Relaxed crystal structures

CrXeF6 (P21/c), relaxed in r2SCAN+U+rVV10:
{"group": "P2_1/c", "cell": {"a": 7.342, "b": 7.196, "c": 12.316, "beta": 126.75}, "sites": [["Cr", "4e", 0.0118, 0.0944, 0.259], ["Xe", "4e", 0.3809, 0.6542, 0.613], ["F", "4e", 0.0311, 0.1522, 0.81], ["F", "4e", 0.1033, 0.1553, 0.1599], ["F", "4e", 0.1589, 0.5491, 0.1884], ["F", "4e", 0.2716, 0.048, 0.4089], ["F", "4e", 0.2956, 0.6484, 0.4148], ["F", "4e", 0.4753, 0.6509, 0.7979]]}

CrF2 (P21/c), relaxed in HSE06+D3:
{"group": "P2_1/n", "cell": {"a": 4.706, "b": 4.666, "c": 3.543, "beta": 97.45}, "sites": [["Cr", "2a", 0, 0, 0], ["F", "4e", 0.2977, 0.2994, 0.049]]}

MnCrF6 (P-1), relaxed in r2SCAN+U+rVV10:
{"group": "P-1", "cell": {"a": 4.823, "b": 4.84, "c": 5.212, "alpha": 63.15, "beta": 89.79, "gamma": 61.36}, "sites": [["Mn", "1a", 0, 0, 0], ["Cr", "1f", 0.5, 0, 0.5], ["F", "2i", 0.1123, 0.1366, 0.2478], ["F", "2i", 0.2455, 0.1444, 0.7513], ["F", "2i", 0.4053, 0.4781, 0.2597]]}

Cr2OF5 (C2), relaxed in r2SCAN+U+rVV10:
{"group": "C2", "cell": {"a": 8.252, "b": 4.869, "c": 5.207, "beta": 123.06}, "sites": [["Cr", "4c", 0.2376, 0, 0.2379], ["O", "2a", 0, 0.8632, 0], ["F", "2b", 0, 0.6364, 0.5], ["F", "4c", 0.1795, 0.1845, 0.4999], ["F", "4c", 0.1787, 0.3258, 0.9994]]}

CrVF5 (C2/c), relaxed in r2SCAN+U+rVV10:
{"group": "C2/c", "cell": {"a": 7.232, "b": 7.535, "c": 7.13, "beta": 119}, "sites": [["Cr", "4a", 0, 0, 0], ["V", "4b", 0, 0.5, 0], ["F", "4e", 0, 0.082, 0.25], ["F", "8f", 0.3042, 0.9737, 0.1547], ["F", "8f", 0.0257, 0.2404, 0.9494]]}

TlCrF3 (P3121), relaxed in r2SCAN+U+rVV10:
{"group": "P3_121", "cell": {"a": 5.953, "c": 7.304}, "sites": [["Tl", "3b", 0.3481, 0, "5/6"], ["Cr", "3a", 0.3153, 0, "1/3"], ["F", "3b", 0.8519, 0, "5/6"], ["F", "6c", 0.1427, 0.6206, 0.5048]]}

InCrF3 (P3121), relaxed in r2SCAN+U+rVV10:
{"group": "P3_121", "cell": {"a": 6.004, "c": 7.215}, "sites": [["In", "3b", 0.3631, 0, "5/6"], ["Cr", "3a", 0.3121, 0, "1/3"], ["F", "3b", 0.8413, 0, "5/6"], ["F", "6c", 0.1491, 0.6149, 0.5018]]}

InF (P4/nmm), no spin, relaxed in r2SCAN+U+rVV10:
{"group": "P4/nmm", "origin": 1, "cell": {"a": 3.889, "c": 4.873}, "sites": [["F", "2a", 0, 0, 0], ["In", "2c", 0, 0.5, 0.2938]]}

RbCrF3 (P3121), relaxed in r2SCAN+U+rVV10:
{"group": "P3_121", "cell": {"a": 5.946, "c": 7.308}, "sites": [["Rb", "3b", 0.3433, 0, "5/6"], ["Cr", "3a", 0.3177, 0, "1/3"], ["F", "3b", 0.8514, 0, "5/6"], ["F", "6c", 0.1418, 0.6236, 0.5055]]}

K3Cr4F12 (R-3), relaxed in r2SCAN+U+rVV10:
{"group": "R-3", "cell": {"a": 11.453, "c": 7.118}, "sites": [["K", "9d", 0.5, 0, 0.5], ["Cr", "3a", 0, 0, 0], ["Cr", "9e", 0.5, 0, 0], ["F", "18f", 0.8369, 0.917, 0.1508], ["F", "18f", 0.7392, 0.7436, 0.4919]]}

K3Cr4F12 (R-3), relaxed in HSE06+D3:
{"group": "R-3", "cell": {"a": 11.458, "c": 7.172}, "sites": [["K", "9d", 0.5, 0, 0.5], ["Cr", "3a", 0, 0, 0], ["Cr", "9e", 0.5, 0, 0], ["F", "18f", 0.8407, 0.9188, 0.1473], ["F", "18f", 0.74, 0.7437, 0.493]]}

Na3Cr4F12 (R-3), relaxed in r2SCAN+U+rVV10:
{"group": "R-3", "cell": {"a": 11.098, "c": 6.884}, "sites": [["Na", "9d", 0.5, 0, 0.5], ["Cr", "3a", 0, 0, 0], ["Cr", "9e", 0.5, 0, 0], ["F", "18f", 0.8436, 0.9722, 0.1558], ["F", "18f", 0.7567, 0.7204, 0.4461]]}

K3Cr4F12 (P2/c), relaxed in r2SCAN+U+rVV10:
{"group": "P2/n", "cell": {"a": 8.143, "b": 8.129, "c": 8.131, "beta": 89.45}, "sites": [["K", "2b", 0, 0.5, 0.5], ["K", "2c", 0, 0.5, 0], ["K", "2d", 0, 0, 0.5], ["Cr", "2e", 0.25, 0.2524, 0.25], ["Cr", "2e", 0.25, 0.7577, 0.25], ["Cr", "2f", 0.75, 0.2447, 0.25], ["Cr", "2f", 0.25, 0.2481, 0.75], ["F", "4g", 0.4881, 0.2597, 0.2426], ["F", "4g", 0.2462, 0.2619, 0.4885], ["F", "2e", 0.25, 0.4931, 0.25], ["F", "2e", 0.25, 0.0155, 0.25], ["F", "2f", 0.75, 0.4895, 0.25], ["F", "2f", 0.75, 0.0055, 0.25], ["F", "4g", 0.2401, 0.7452, 0.4918], ["F", "4g", 0.4913, 0.2594, 0.7568]]}

K3Cr4F12 (R-3m), relaxed in r2SCAN+U+rVV10:
{"group": "R-3m", "cell": {"a": 7.379, "c": 19.498}, "sites": [["K", "9e", 0.5, 0, 0], ["Cr", "3a", 0, 0, 0], ["Cr", "9d", 0.5, 0, 0.5], ["F", "18h", 0.8727, 0.1273, 0.0525], ["F", "18h", 0.1273, 0.8727, 0.1958]]}
